Relaxed point defects in TiGeTe6 (C2/m)

Each is one defect in a periodic cell, named by the atoms that it adds and removes. Nearby atoms may have rearranged, and its site needn't be the most stable one. Unless it was free, the lattice is the bulk crystal's, which may come from another functional.

One interstitial Pd atom (Ge10PdTe60Ti10, charge +2), relaxed in r2SCAN+rVV10:
81
Lattice="-7.1444 9.7897 0.0392 -7.1444 -9.7897 0.0392 -4.4565 0 17.0584" pbc="T T T"
Te -4.933 -3.878 0.35
Te -5.002 0.013 0.328
Te -4.954 3.914 0.329
Te -12.142 -1.974 0.363
Te -12.096 1.924 0.372
Te -6.422 -5.886 1.895
Te -6.422 -1.903 1.963
Te -13.577 -0.076 1.993
Te -6.361 1.976 1.968
Te -6.366 5.832 1.962
Te -10.605 1.939 2.98
Te -10.601 5.878 2.991
Te -10.534 -5.881 3.127
Te -10.547 -1.955 3.111
Te -3.397 -0.013 3.077
Te -7.087 -7.792 4.331
Te -7.047 0 4.312
Ti -12.048 3.909 4.33
Te -7.05 7.837 4.31
Te -7.074 -3.951 4.351
Ti -4.948 -1.969 4.446
Ti -4.916 1.943 4.442
Te -7.033 3.922 4.355
Ti -12.064 -3.907 4.481
Ti -12.097 0.011 4.472
Te -10.506 -1.941 5.928
Te -3.353 -0.013 5.892
Te -10.429 1.881 5.921
Te -10.437 5.943 5.946
Te -10.432 -5.875 5.953
Pd -7.345 -5.864 6.305
Ge -12.143 3.905 6.907
Ge -12.932 -3.917 6.995
Ge -5.828 -1.975 6.959
Ge -12.975 0.024 6.992
Ge -5.787 1.964 6.957
Te -7.418 0.021 7.918
Te -7.414 3.923 7.913
Te -7.554 -3.786 7.999
Te -14.565 -1.963 7.955
Te -14.696 1.852 8.04
Te -4.202 -1.97 9.149
Te -11.33 -3.919 9.207
Te -11.346 0 9.184
Te -4.185 1.952 9.167
Te -11.252 3.91 9.387
Ge -5.86 -3.91 10.116
Ge -5.813 -0.007 10.134
Ge -5.807 3.916 10.136
Ge -12.955 -1.953 10.171
Ge -13 1.947 10.155
Te -8.276 -5.884 11.199
Te -8.276 -1.961 11.193
Te -15.424 -0.005 11.237
Te -8.255 1.952 11.186
Te -8.254 5.872 11.182
Ti -6.68 -3.917 12.634
Ti -6.7 -0.012 12.632
Ti -6.684 3.914 12.644
Ti -13.839 -1.946 12.672
Te -11.695 -0.009 12.741
Ti -13.828 1.95 12.674
Te -11.697 3.907 12.749
Te -11.696 7.828 12.744
Te -11.707 -7.857 12.781
Te -11.7 -3.911 12.782
Te -8.18 -5.875 14.022
Te -8.198 -1.961 14.01
Te -15.35 0 14.049
Te -8.227 1.955 13.985
Te -8.231 5.88 13.977
Te -12.385 -5.861 15.147
Te -12.366 -1.967 15.096
Te -5.229 0.034 15.055
Te -12.342 1.946 15.104
Te -12.339 5.905 15.107
Te -13.704 -3.903 16.812
Te -6.561 -1.985 16.758
Te -13.703 0.016 16.797
Te -6.569 1.951 16.775
Te -13.677 3.915 16.767

One interstitial Pd atom (Ge10PdTe60Ti10, charge +4), relaxed in r2SCAN+rVV10:
81
Lattice="-7.1444 9.7897 0.0392 -7.1444 -9.7897 0.0392 -4.4565 0 17.0584" pbc="T T T"
Te -4.927 -3.86 0.35
Te -5.039 0.018 0.349
Te -12.147 -1.993 0.387
Te -12.053 1.901 0.386
Te -4.921 3.903 0.357
Te -6.43 -5.878 1.833
Te -6.459 -1.872 1.947
Te -13.602 -0.096 1.97
Te -6.363 1.997 2.021
Te -6.358 5.825 2.009
Te -10.611 1.946 2.987
Te -10.612 5.881 2.982
Te -10.507 -5.871 3.129
Te -10.52 -1.936 3.149
Te -3.376 -0.018 3.106
Te -7.068 -7.772 4.343
Te -7.068 -3.978 4.348
Te -7.029 0.007 4.34
Ti -12.1 3.914 4.317
Te -7.024 7.832 4.331
Te -6.99 3.919 4.409
Ti -12.016 -3.9 4.502
Ti -4.966 -1.971 4.456
Ti -12.112 0.014 4.498
Ti -4.868 1.951 4.463
Te -10.484 -1.902 5.949
Te -3.34 -0.055 5.902
Te -10.337 -5.871 5.965
Te -10.522 1.944 5.968
Te -10.528 5.885 5.962
Pd -7.327 -5.873 6.295
Ge -12.905 -3.914 7.028
Ge -5.847 -1.974 6.982
Ge -12.987 0.018 7.027
Ge -5.756 1.964 6.987
Ge -12.15 3.906 7.027
Te -7.425 0.041 7.914
Te -7.402 3.921 7.924
Te -7.571 -3.803 8.013
Te -14.575 -1.989 7.953
Te -14.717 1.857 8.053
Te -11.326 -3.918 9.247
Te -4.232 -1.97 9.182
Te -11.369 0 9.223
Te -4.178 1.95 9.205
Te -11.269 3.909 9.526
Ge -5.834 0.002 10.148
Ge -5.895 -3.898 10.16
Ge -12.98 -1.962 10.189
Ge -13.038 1.937 10.198
Ge -5.809 3.911 10.16
Te -8.333 -5.878 11.247
Te -8.321 -1.951 11.201
Te -15.467 -0.01 11.247
Te -8.279 1.958 11.18
Te -8.276 5.865 11.182
Ti -6.741 -0.013 12.633
Ti -6.736 -3.917 12.664
Ti -13.887 -1.949 12.675
Ti -13.883 1.95 12.705
Ti -6.712 3.912 12.662
Te -11.747 -7.848 12.805
Te -11.751 -3.906 12.811
Te -11.742 -0.016 12.758
Te -11.761 3.916 12.752
Te -11.749 7.838 12.758
Te -8.242 -1.951 14.028
Te -8.296 1.952 13.955
Te -8.297 5.875 13.957
Te -8.22 -5.877 14.065
Te -15.391 -0.012 14.072
Te -5.264 0.041 15.048
Te -12.409 -2.001 15.092
Te -12.366 1.921 15.13
Te -12.361 5.909 15.137
Te -12.463 -5.88 15.21
Te -6.617 -1.978 16.762
Te -13.759 0.03 16.807
Te -6.603 1.928 16.82
Te -13.669 3.915 16.803
Te -13.755 -3.89 16.86

One interstitial Pd atom (Ge10PdTe60Ti10), relaxed in r2SCAN+rVV10:
81
Lattice="-7.1444 9.7897 0.0392 -7.1444 -9.7897 0.0392 -4.4565 0 17.0584" pbc="T T T"
Te -5.023 -3.913 0.321
Te -4.859 0.02 0.34
Te -5.025 3.933 0.321
Te -12.16 -1.977 0.361
Te -12.009 1.933 0.377
Te -6.456 -5.844 1.943
Te -6.461 -1.999 1.956
Te -13.498 0.019 1.996
Te -6.344 1.934 1.961
Te -6.394 5.872 2.013
Pd -8.439 -3.925 2.328
Te -10.532 -5.848 3.059
Te -10.539 -1.991 3.062
Te -3.438 -0.055 3.056
Te -10.582 2.001 3.105
Te -10.613 5.863 3.116
Te -7.04 3.907 4.334
Te -7.047 7.84 4.333
Te -7.08 -7.847 4.352
Te -7.073 0.016 4.361
Ti -4.917 1.923 4.424
Ti -12.063 -3.921 4.471
Ti -4.988 -1.975 4.453
Ti -12.07 0.02 4.46
Ti -12.144 3.922 4.491
Te -7.108 -3.915 4.609
Te -10.484 -5.882 5.901
Te -10.489 -1.951 5.905
Te -3.397 -0.017 5.92
Te -10.534 5.87 5.938
Te -10.544 1.974 5.957
Ge -5.795 1.951 6.941
Ge -12.932 -3.917 6.979
Ge -5.789 -1.943 6.986
Ge -12.942 0.003 6.977
Ge -12.936 3.896 7.026
Te -7.416 0.014 7.94
Te -7.416 3.927 7.915
Te -7.414 -3.916 8.002
Te -14.561 -1.967 7.952
Te -14.564 1.941 7.979
Te -11.308 -3.914 9.185
Te -4.166 -1.95 9.178
Te -11.326 -0.004 9.191
Te -4.174 1.962 9.152
Te -11.31 3.907 9.214
Ge -5.794 0.015 10.146
Ge -5.789 3.923 10.121
Ge -5.771 -3.915 10.161
Ge -12.936 -1.959 10.161
Ge -12.942 1.95 10.185
Te -8.232 -5.873 11.199
Te -8.228 -1.953 11.198
Te -15.371 -0.001 11.223
Te -8.227 1.966 11.189
Te -8.236 5.877 11.172
Ti -6.667 -3.912 12.649
Ti -6.652 3.924 12.636
Te -11.685 -3.915 12.731
Ti -13.796 -1.952 12.678
Ti -6.663 0.018 12.652
Ti -13.812 1.957 12.693
Te -11.667 -7.823 12.778
Te -11.67 -0.005 12.772
Te -11.674 3.903 12.782
Te -11.675 7.845 12.785
Te -8.176 -5.865 14.026
Te -8.173 -1.949 14.021
Te -8.161 1.978 14.033
Te -8.222 5.881 13.951
Te -15.316 -0.002 14.065
Te -12.339 -5.878 15.123
Te -12.338 -1.936 15.13
Te -5.213 0.004 15.091
Te -12.348 1.974 15.126
Te -12.358 5.886 15.114
Te -6.614 1.969 16.735
Te -13.732 -3.913 16.808
Te -6.556 -1.955 16.763
Te -13.76 0.002 16.766
Te -13.707 3.921 16.797

One interstitial Pd atom (Ge10PdTe60Ti10, charge +1, atomic moments summing to 0.7 μB), loosely relaxed in r2SCAN+rVV10:
81
Lattice="-7.1444 9.7897 0.0392 -7.1444 -9.7897 0.0392 -4.4565 0 17.0584" pbc="T T T"
Te -4.958 -3.882 0.338
Te -4.959 0.017 0.338
Te -4.983 3.915 0.318
Te -12.107 -1.971 0.373
Te -12.112 1.924 0.369
Te -6.41 -5.885 1.928
Te -6.41 -1.922 1.979
Te -13.559 -0.055 2.011
Te -6.356 1.964 1.975
Te -6.354 5.849 1.974
Te -10.61 1.959 2.981
Te -10.613 5.864 2.99
Te -10.543 -5.873 3.105
Te -10.545 -1.964 3.106
Te -3.396 -0.013 3.068
Te -7.084 -7.802 4.333
Te -7.081 -3.941 4.334
Te -7.046 0.003 4.322
Ti -12.047 3.91 4.347
Te -7.033 3.919 4.349
Te -7.048 7.841 4.321
Ti -4.936 -1.971 4.434
Ti -4.905 1.947 4.432
Ti -12.058 -3.911 4.476
Ti -12.077 0.008 4.465
Te -10.433 -5.873 5.941
Te -10.504 -1.952 5.931
Te -3.359 -0.011 5.895
Te -10.448 1.9 5.909
Te -10.457 5.922 5.925
Pd -7.403 -5.866 6.31
Ge -5.839 -1.973 6.95
Ge -5.783 1.965 6.948
Ge -12.23 3.897 6.928
Ge -12.93 -3.925 6.988
Ge -12.975 0.011 6.988
Te -14.557 -1.981 7.948
Te -7.412 0.03 7.911
Te -7.421 3.919 7.904
Te -7.55 -3.778 8.02
Te -14.682 1.83 8.055
Te -4.204 -1.964 9.137
Te -11.327 -3.925 9.204
Te -11.345 0.002 9.181
Te -4.18 1.959 9.162
Te -11.262 3.912 9.378
Ge -5.855 -3.898 10.124
Ge -5.809 0.001 10.128
Ge -5.813 3.913 10.125
Ge -12.953 -1.958 10.166
Ge -12.996 1.938 10.168
Te -8.266 -5.879 11.199
Te -8.264 -1.958 11.192
Te -15.415 -0.007 11.237
Te -8.247 1.953 11.184
Te -8.244 5.876 11.18
Ti -6.684 -3.913 12.639
Ti -6.683 -0.002 12.634
Ti -6.677 3.915 12.631
Ti -13.829 -1.95 12.674
Te -11.697 0 12.745
Ti -13.835 1.951 12.681
Te -11.698 7.826 12.745
Te -11.695 -7.847 12.765
Te -11.696 -3.912 12.763
Te -11.702 3.908 12.76
Te -8.178 -5.872 14.03
Te -8.19 -1.951 14.012
Te -8.193 1.966 14.003
Te -8.197 5.872 13.998
Te -15.341 -0.005 14.058
Te -12.372 -5.866 15.114
Te -12.365 -1.956 15.106
Te -5.223 0.015 15.064
Te -12.367 1.947 15.115
Te -12.366 5.899 15.117
Te -13.714 -3.909 16.793
Te -6.573 -1.96 16.764
Te -13.714 0.001 16.806
Te -6.58 1.949 16.754
Te -13.697 3.915 16.784

One interstitial Pd atom (Ge10PdTe60Ti10, charge +3, atomic moments summing to 0.7 μB), loosely relaxed in r2SCAN+rVV10:
81
Lattice="-7.1444 9.7897 0.0392 -7.1444 -9.7897 0.0392 -4.4565 0 17.0584" pbc="T T T"
Te -4.934 -3.868 0.336
Te -4.999 0.016 0.324
Te -4.925 3.907 0.332
Te -12.124 -1.984 0.364
Te -12.081 1.91 0.37
Te -6.412 -5.882 1.86
Te -6.424 -1.885 1.93
Te -13.573 -0.094 1.964
Te -6.354 1.982 1.982
Te -6.351 5.828 1.979
Te -10.623 1.969 2.979
Te -10.621 5.863 2.982
Te -10.519 -5.868 3.118
Te -10.518 -1.945 3.124
Te -3.369 -0.009 3.087
Te -7.059 -7.791 4.33
Te -7.059 -3.95 4.334
Te -7.015 0.008 4.315
Ti -12.084 3.919 4.322
Te -7.02 7.836 4.312
Ti -4.939 -1.964 4.433
Ti -4.876 1.951 4.445
Te -6.99 3.921 4.376
Ti -12.026 -3.899 4.486
Ti -12.085 0.013 4.47
Te -10.479 -1.926 5.931
Te -3.333 -0.028 5.89
Te -10.481 1.932 5.929
Te -10.485 5.906 5.935
Te -10.375 -5.868 5.954
Pd -7.355 -5.869 6.275
Ge -12.9 -3.914 7.008
Ge -5.826 -1.965 6.953
Ge -12.966 0.011 6.996
Ge -5.752 1.966 6.967
Ge -12.173 3.907 6.964
Te -14.556 -1.981 7.944
Te -7.41 0.038 7.901
Te -7.396 3.922 7.908
Te -7.538 -3.792 7.998
Te -14.681 1.85 8.035
Te -4.21 -1.969 9.149
Te -11.31 -3.918 9.223
Te -11.346 0 9.19
Te -4.165 1.953 9.183
Te -11.251 3.907 9.436
Ge -5.863 -3.905 10.132
Ge -5.818 -0.004 10.129
Ge -5.794 3.914 10.135
Ge -12.957 -1.957 10.169
Ge -13.005 1.935 10.173
Te -8.285 -5.881 11.213
Te -8.283 -1.963 11.181
Te -15.431 -0.013 11.229
Te -8.255 1.952 11.168
Te -8.249 5.869 11.168
Ti -6.7 -3.919 12.639
Ti -6.717 -0.017 12.622
Ti -6.69 3.911 12.634
Ti -13.854 -1.947 12.664
Te -11.713 -0.007 12.741
Ti -13.853 1.946 12.68
Te -11.721 3.908 12.737
Te -11.722 7.829 12.744
Te -11.727 -7.858 12.784
Te -11.721 -3.905 12.786
Te -8.184 -5.877 14.041
Te -8.212 -1.963 14.006
Te -8.247 1.958 13.96
Te -8.247 5.87 13.96
Te -15.358 -0.007 14.053
Te -5.245 0.032 15.045
Te -12.38 -1.979 15.086
Te -12.363 1.943 15.113
Te -12.356 5.897 15.119
Te -12.426 -5.87 15.157
Te -6.597 -1.982 16.749
Te -13.72 -3.898 16.828
Te -13.736 0.021 16.788
Te -6.58 1.939 16.787
Te -13.682 3.912 16.791
